Relaxed structures: P63/mmc BN(0001) on R-3m Bi2Te2S(0001)

3 cells of BN(0001) on 1 of Bi2Te2S(0001), with [01-10] along [1-210]; the film is strained by −1.7% and −1.7% in the plane and −1.2% along its normal. The learned potential PET-MAD placed the film on the substrate, for up to three pairs of terminations. DFT then relaxed up to 6 Å on each side of the interface, with the rest of the substrate held and the rest of the film rigid, and the same atoms of each slab alone.

The interface (18 B, 6 Bi, 18 N, 3 S and 6 Te atoms), relaxed in r2SCAN+rVV10:
51
Lattice="4.2592 0 0 -2.1296 3.6886 0 0 0 60.48" pbc="T T F"
Te 0.006 0.003 6.611
Bi 2.135 1.235 8.383
S 0.005 2.462 10.126
Bi 0 0 11.85
Te 2.13 1.23 13.627
Te 0 2.459 16.806
Bi 0 0 18.583
S 2.13 1.23 20.313
Bi 0 2.459 22.043
Te 0 0 23.821
Te 2.13 1.23 27
Bi 0 2.459 28.777
S 4.254 0.002 30.502
Bi 2.135 1.227 32.223
Te -0.001 2.461 33.992
N 1.354 0.342 37.476
B 2.774 0.342 37.487
N -0.776 1.571 37.495
B 0.644 1.571 37.487
B -1.486 2.8 37.488
N 1.354 2.801 37.492
B 1.356 0.357 40.763
N 2.776 0.357 40.763
B -0.773 1.587 40.762
N 0.646 1.587 40.763
N -1.483 2.816 40.763
B 1.356 2.817 40.762
N 1.359 0.356 44.015
B 2.779 0.356 44.015
N -0.771 1.586 44.015
B 0.649 1.586 44.015
B -1.481 2.815 44.015
N 1.359 2.815 44.015
B 1.359 0.356 47.212
N 2.779 0.356 47.212
B -0.771 1.586 47.212
N 0.649 1.586 47.212
N -1.481 2.815 47.212
B 1.359 2.815 47.212
N 1.359 0.34 50.512
B 2.779 0.34 50.512
N -0.771 1.57 50.512
B 0.649 1.57 50.512
B -1.481 2.799 50.512
N 1.358 2.799 50.512
B 1.365 0.351 53.82
N 2.785 0.351 53.818
B -0.764 1.581 53.82
N 0.655 1.581 53.818
N -1.474 2.81 53.818
B 1.365 2.811 53.82

The strained slab of P63/mmc BN(0001) alone (18 B and 18 N atoms), relaxed in r2SCAN+rVV10:
36
Lattice="4.2592 0 0 -2.1296 3.6886 0 0 0 30.24" pbc="T T F"
N 1.376 0.351 6.918
B 2.796 0.351 6.915
N -0.754 1.58 6.918
B 0.666 1.581 6.915
B -1.463 2.81 6.915
N 1.376 2.81 6.918
B 1.364 0.357 10.21
N 2.784 0.357 10.21
B -0.765 1.587 10.21
N 0.654 1.587 10.21
N -1.475 2.816 10.21
B 1.364 2.816 10.21
N 1.365 0.365 13.52
B 2.785 0.365 13.52
N -0.764 1.595 13.52
B 0.655 1.595 13.52
B -1.474 2.824 13.52
N 1.365 2.824 13.52
B 1.365 0.365 16.717
N 2.785 0.365 16.717
B -0.764 1.595 16.717
N 0.655 1.595 16.717
N -1.474 2.824 16.717
B 1.365 2.824 16.717
N 1.365 0.349 20.017
B 2.785 0.349 20.017
N -0.765 1.579 20.017
B 0.655 1.579 20.017
B -1.474 2.808 20.017
N 1.365 2.808 20.017
B 1.372 0.36 23.325
N 2.791 0.36 23.323
B -0.758 1.59 23.325
N 0.662 1.59 23.323
N -1.468 2.82 23.323
B 1.372 2.82 23.325
